Relaxed surfaces of MgTa3Zr2C6 (P-3m1)

Miller indices refer to the conventional cell with roughly a = 3.2 Å, c = 16.0 Å. A slab's termination, or an adsorbate's site, needn't be the most stable one. Unless it was free, the lattice is the bulk crystal's, which may come from another functional.

A (10-14) slab (24 C, 4 Mg, 12 Ta and 8 Zr atoms), relaxed in r2SCAN:
48
Lattice="3.2195 0 0 0 19.3934 0 0 0 21.9957" pbc="T T F"
C 1.61 4.811 7.549
C 1.61 11.197 7.531
C 1.61 17.749 7.541
Zr 0 0.049 7.613
C 1.61 1.746 7.578
Zr 0 6.56 7.599
C 1.61 8.158 7.604
Mg 0 12.883 7.605
Ta 0 3.285 7.737
Ta 0 9.854 7.742
C 1.61 14.718 7.689
Ta 0 16.166 7.739
C 0 0.114 9.843
C 0 3.262 9.79
C 0 6.6 9.847
C 0 9.657 9.78
Ta 1.61 14.47 9.813
C 0 16.161 9.795
Ta 1.61 1.655 9.895
Zr 1.61 4.957 9.9
Ta 1.61 8.209 9.905
Mg 1.61 11.358 9.872
Zr 1.61 17.877 9.889
C 0 13.089 9.958
C 1.61 8.06 12.037
Ta 0 0.101 12.101
Zr 0 3.272 12.106
Mg 0 9.791 12.123
Ta 0 12.94 12.091
C 1.61 14.549 12.149
Zr 0 16.192 12.095
C 1.61 1.641 12.153
C 1.61 4.988 12.2
Ta 0 6.679 12.183
C 1.61 11.492 12.215
C 1.61 17.887 12.206
Ta 1.61 4.983 14.257
C 0 6.431 14.307
Ta 1.61 11.295 14.254
Ta 1.61 17.864 14.259
C 0 0.01 14.417
Zr 1.61 1.706 14.383
Mg 1.61 8.267 14.391
C 0 12.991 14.392
Zr 1.61 14.589 14.397
C 0 16.338 14.446
C 0 3.4 14.455
C 0 9.953 14.464

A (10-14) slab with H added as an adsorbate (48 C, 1 H, 8 Mg, 24 Ta and 16 Zr atoms), relaxed in r2SCAN with the first 48 atoms held:
97
Lattice="6.439 0 0 0 19.3934 0 0 0 21.9957" pbc="T T F"
C 1.61 1.746 6.328
C 4.829 1.746 6.328
C 1.61 4.811 6.299
C 4.829 4.811 6.299
Zr 0 6.56 6.349
Zr 3.22 6.56 6.349
C 1.61 11.197 6.281
C 4.829 11.197 6.281
C 1.61 17.749 6.291
C 4.829 17.749 6.291
Zr 0 0.049 6.363
Zr 3.22 0.049 6.363
C 1.61 8.158 6.354
C 4.829 8.158 6.354
Mg 0 12.883 6.355
Mg 3.22 12.883 6.355
C 1.61 14.718 6.439
C 4.829 14.718 6.439
Ta 0 3.285 6.487
Ta 3.22 3.285 6.487
Ta 0 9.854 6.492
Ta 3.22 9.854 6.492
Ta 0 16.166 6.489
Ta 3.22 16.166 6.489
C 0 3.262 8.54
C 3.22 3.262 8.54
C 0 9.657 8.53
C 3.22 9.657 8.53
C 0 16.161 8.545
C 3.22 16.161 8.545
C 0 0.114 8.593
C 3.22 0.114 8.593
Ta 1.61 1.655 8.645
Ta 4.829 1.655 8.645
C 0 6.6 8.597
C 3.22 6.6 8.597
Mg 1.61 11.358 8.622
Mg 4.829 11.358 8.622
Ta 1.61 14.47 8.563
Ta 4.829 14.47 8.563
Zr 1.61 17.877 8.639
Zr 4.829 17.877 8.639
Zr 1.61 4.957 8.65
Zr 4.829 4.957 8.65
Ta 1.61 8.209 8.655
Ta 4.829 8.209 8.655
C 0 13.089 8.708
C 3.22 13.089 8.708
Ta 0 0.109 10.846
Ta 3.219 0.109 10.845
Zr 0 3.278 10.85
Zr 3.219 3.277 10.849
C 1.611 8.071 10.789
C 4.828 8.071 10.789
Ta 3.22 12.959 10.813
Zr 0 16.202 10.841
Zr 3.22 16.202 10.841
C 1.61 1.644 10.9
C 4.829 1.644 10.9
C 1.609 4.996 10.948
C 4.83 4.996 10.948
Ta 0 6.679 10.928
Ta 3.22 6.674 10.916
Mg 0 9.769 10.895
Mg 3.22 9.794 10.863
Ta 0 12.966 10.868
C 1.611 14.55 10.901
C 4.828 14.55 10.901
C 1.617 11.481 10.992
C 4.822 11.481 10.992
C 1.609 17.895 10.954
C 4.83 17.895 10.954
Ta 1.609 4.99 13.002
Ta 4.83 4.99 13.002
Ta 1.67 11.353 13.007
Ta 4.769 11.353 13.007
Ta 1.609 17.876 13.006
Ta 4.83 17.877 13.006
Zr 1.61 1.715 13.13
Zr 4.829 1.715 13.13
C 3.219 6.443 13.056
C 0 6.451 13.061
Mg 1.661 8.236 13.096
Mg 4.778 8.236 13.096
C 0 12.992 13.106
Zr 1.611 14.619 13.145
Zr 4.828 14.619 13.145
C 0 0.02 13.164
C 3.219 0.017 13.167
C 0 3.41 13.205
C 3.219 3.409 13.204
C 3.219 9.954 13.219
C 3.22 12.971 13.182
C 0 16.34 13.206
C 3.22 16.34 13.196
C 0 9.962 13.393
H 0 9.387 14.344

A (10-14) slab with S added as an adsorbate (48 C, 8 Mg, 1 S, 24 Ta and 16 Zr atoms), relaxed in r2SCAN with the first 48 atoms held:
97
Lattice="6.439 0 0 0 19.3934 0 0 0 21.9957" pbc="T T F"
C 1.61 1.746 6.328
C 4.829 1.746 6.328
C 1.61 4.811 6.299
C 4.829 4.811 6.299
Zr 0 6.56 6.349
Zr 3.22 6.56 6.349
C 1.61 11.197 6.281
C 4.829 11.197 6.281
C 1.61 17.749 6.291
C 4.829 17.749 6.291
Zr 0 0.049 6.363
Zr 3.22 0.049 6.363
C 1.61 8.158 6.354
C 4.829 8.158 6.354
Mg 0 12.883 6.355
Mg 3.22 12.883 6.355
C 1.61 14.718 6.439
C 4.829 14.718 6.439
Ta 0 3.285 6.487
Ta 3.22 3.285 6.487
Ta 0 9.854 6.492
Ta 3.22 9.854 6.492
Ta 0 16.166 6.489
Ta 3.22 16.166 6.489
C 0 3.262 8.54
C 3.22 3.262 8.54
C 0 9.657 8.53
C 3.22 9.657 8.53
C 0 16.161 8.545
C 3.22 16.161 8.545
C 0 0.114 8.593
C 3.22 0.114 8.593
Ta 1.61 1.655 8.645
Ta 4.829 1.655 8.645
C 0 6.6 8.597
C 3.22 6.6 8.597
Mg 1.61 11.358 8.622
Mg 4.829 11.358 8.622
Ta 1.61 14.47 8.563
Ta 4.829 14.47 8.563
Zr 1.61 17.877 8.639
Zr 4.829 17.877 8.639
Zr 1.61 4.957 8.65
Zr 4.829 4.957 8.65
Ta 1.61 8.209 8.655
Ta 4.829 8.209 8.655
C 0 13.089 8.708
C 3.22 13.089 8.708
Ta 0 0.111 10.836
Ta 3.22 0.097 10.838
Zr 3.22 3.271 10.837
C 1.625 8.06 10.778
C 4.814 8.06 10.778
Ta 0 12.944 10.834
Ta 3.22 12.945 10.838
Zr 0 16.196 10.84
Zr 3.22 16.19 10.84
C 1.607 1.637 10.895
C 4.832 1.637 10.895
Zr 0 3.29 10.874
Ta 3.22 6.672 10.922
Mg 0 9.785 10.865
Mg 3.22 9.795 10.86
C 1.61 14.553 10.893
C 4.829 14.553 10.893
C 1.611 17.888 10.95
C 4.828 17.888 10.95
C 1.607 4.99 10.956
C 4.832 4.99 10.956
Ta 0 6.632 10.99
C 1.608 11.499 10.961
C 4.831 11.499 10.961
Ta 1.606 11.314 12.999
Ta 4.833 11.314 12.999
Ta 1.61 17.862 13.003
Ta 4.829 17.862 13.003
Zr 1.601 1.681 13.121
Zr 4.838 1.681 13.121
Ta 1.678 4.931 13.064
Ta 4.761 4.931 13.064
C 3.22 6.418 13.087
C 0 6.592 13.055
Mg 1.652 8.327 13.104
Mg 4.787 8.327 13.104
C 0 13.004 13.141
C 3.22 13.004 13.136
Zr 1.609 14.597 13.144
Zr 4.83 14.597 13.144
C 0 0.006 13.165
C 3.22 0.008 13.165
C 0 3.349 13.183
C 3.22 3.42 13.22
C 0 9.976 13.204
C 3.22 9.977 13.21
C 0 16.341 13.193
C 3.22 16.343 13.191
S 0 6.026 14.713

A (10-14) slab with S added as an adsorbate (48 C, 8 Mg, 1 S, 24 Ta and 16 Zr atoms), relaxed in r2SCAN with the first 48 atoms held:
97
Lattice="6.439 0 0 0 19.3934 0 0 0 21.9957" pbc="T T F"
C 1.61 1.746 6.328
C 4.829 1.746 6.328
C 1.61 4.811 6.299
C 4.829 4.811 6.299
Zr 0 6.56 6.349
Zr 3.22 6.56 6.349
C 1.61 11.197 6.281
C 4.829 11.197 6.281
C 1.61 17.749 6.291
C 4.829 17.749 6.291
Zr 0 0.049 6.363
Zr 3.22 0.049 6.363
C 1.61 8.158 6.354
C 4.829 8.158 6.354
Mg 0 12.883 6.355
Mg 3.22 12.883 6.355
C 1.61 14.718 6.439
C 4.829 14.718 6.439
Ta 0 3.285 6.487
Ta 3.22 3.285 6.487
Ta 0 9.854 6.492
Ta 3.22 9.854 6.492
Ta 0 16.166 6.489
Ta 3.22 16.166 6.489
C 0 3.262 8.54
C 3.22 3.262 8.54
C 0 9.657 8.53
C 3.22 9.657 8.53
C 0 16.161 8.545
C 3.22 16.161 8.545
C 0 0.114 8.593
C 3.22 0.114 8.593
Ta 1.61 1.655 8.645
Ta 4.829 1.655 8.645
C 0 6.6 8.597
C 3.22 6.6 8.597
Mg 1.61 11.358 8.622
Mg 4.829 11.358 8.622
Ta 1.61 14.47 8.563
Ta 4.829 14.47 8.563
Zr 1.61 17.877 8.639
Zr 4.829 17.877 8.639
Zr 1.61 4.957 8.65
Zr 4.829 4.957 8.65
Ta 1.61 8.209 8.655
Ta 4.829 8.209 8.655
C 0 13.089 8.708
C 3.22 13.089 8.708
Ta 0 0.111 10.841
Ta 3.219 0.109 10.842
Zr 0 3.272 10.848
Zr 3.219 3.272 10.848
C 1.609 8.065 10.79
C 4.83 8.065 10.79
Ta 3.22 12.925 10.81
Zr 0 16.191 10.834
Zr 3.219 16.187 10.84
C 1.61 1.641 10.9
C 4.828 1.641 10.9
C 1.61 4.988 10.947
C 4.829 4.988 10.947
Ta 0 6.676 10.924
Ta 3.219 6.677 10.923
Mg 0 9.8 10.907
Mg 3.22 9.803 10.873
Ta 0 12.916 10.922
C 1.615 14.559 10.889
C 4.825 14.559 10.89
C 1.621 11.493 10.987
C 4.818 11.492 10.987
C 1.609 17.891 10.951
C 4.83 17.891 10.951
Ta 1.607 4.978 13.001
Ta 4.831 4.978 13.001
Ta 1.608 17.874 13.003
Ta 4.83 17.874 13.003
Zr 1.609 1.705 13.13
Zr 4.83 1.705 13.13
C 0 6.417 13.055
C 3.219 6.428 13.055
Mg 1.628 8.209 13.122
Mg 4.812 8.209 13.123
Ta 1.69 11.34 13.07
Ta 4.752 11.337 13.073
C 0.001 13.049 13.087
Zr 1.607 14.622 13.138
Zr 4.833 14.621 13.138
C 0 0.013 13.162
C 3.219 0.013 13.162
C 0 3.395 13.199
C 3.22 3.4 13.202
C 6.438 9.819 13.237
C 3.221 9.948 13.224
C 3.22 12.962 13.193
C 0 16.343 13.196
C 3.22 16.342 13.189
S 0.006 10.63 14.849

A (10-14) slab with S added as an adsorbate (48 C, 8 Mg, 1 S, 24 Ta and 16 Zr atoms), relaxed in r2SCAN with the first 48 atoms held:
97
Lattice="6.439 0 0 0 19.3934 0 0 0 21.9957" pbc="T T F"
C 1.61 1.746 6.328
C 4.829 1.746 6.328
C 1.61 4.811 6.299
C 4.829 4.811 6.299
Zr 0 6.56 6.349
Zr 3.22 6.56 6.349
C 1.61 11.197 6.281
C 4.829 11.197 6.281
C 1.61 17.749 6.291
C 4.829 17.749 6.291
Zr 0 0.049 6.363
Zr 3.22 0.049 6.363
C 1.61 8.158 6.354
C 4.829 8.158 6.354
Mg 0 12.883 6.355
Mg 3.22 12.883 6.355
C 1.61 14.718 6.439
C 4.829 14.718 6.439
Ta 0 3.285 6.487
Ta 3.22 3.285 6.487
Ta 0 9.854 6.492
Ta 3.22 9.854 6.492
Ta 0 16.166 6.489
Ta 3.22 16.166 6.489
C 0 3.262 8.54
C 3.22 3.262 8.54
C 0 9.657 8.53
C 3.22 9.657 8.53
C 0 16.161 8.545
C 3.22 16.161 8.545
C 0 0.114 8.593
C 3.22 0.114 8.593
Ta 1.61 1.655 8.645
Ta 4.829 1.655 8.645
C 0 6.6 8.597
C 3.22 6.6 8.597
Mg 1.61 11.358 8.622
Mg 4.829 11.358 8.622
Ta 1.61 14.47 8.563
Ta 4.829 14.47 8.563
Zr 1.61 17.877 8.639
Zr 4.829 17.877 8.639
Zr 1.61 4.957 8.65
Zr 4.829 4.957 8.65
Ta 1.61 8.209 8.655
Ta 4.829 8.209 8.655
C 0 13.089 8.708
C 3.22 13.089 8.708
Ta 0 0.118 10.831
Ta 3.219 0.122 10.844
Zr 0 3.28 10.85
C 1.609 8.062 10.784
C 4.83 8.062 10.784
Ta 0 12.931 10.836
C 1.613 1.654 10.898
C 4.826 1.654 10.898
Zr 3.219 3.281 10.855
C 1.61 4.995 10.95
C 4.828 4.995 10.95
Ta 0 6.684 10.925
Ta 3.219 6.682 10.927
Mg 0 9.792 10.869
Mg 3.219 9.792 10.867
Ta 3.219 12.941 10.853
C 1.611 14.549 10.902
C 4.828 14.549 10.902
Zr 0 16.177 10.852
Zr 3.219 16.176 10.89
C 1.606 11.487 10.958
C 4.833 11.488 10.958
C 1.605 17.898 10.951
C 4.834 17.898 10.951
Ta 1.609 4.999 13.004
Ta 4.829 4.999 13.004
Ta 1.61 11.28 12.995
Ta 4.827 11.28 12.995
Ta 1.564 17.92 12.99
Ta 4.875 17.92 12.99
Zr 1.611 1.729 13.132
Zr 4.827 1.729 13.132
C 0 6.439 13.055
C 3.219 6.439 13.056
Mg 1.61 8.266 13.142
Mg 4.829 8.266 13.141
C 3.22 12.964 13.1
C 3.22 16.348 13.122
C 0 0.033 13.178
C 3.219 0.031 13.162
C 0 3.41 13.202
C 3.219 3.412 13.201
C 0 9.947 13.204
C 3.219 9.947 13.209
C 0 12.996 13.152
Zr 1.609 14.557 13.205
Zr 4.831 14.556 13.204
C 0.001 16.372 13.168
S 3.219 15.973 14.88
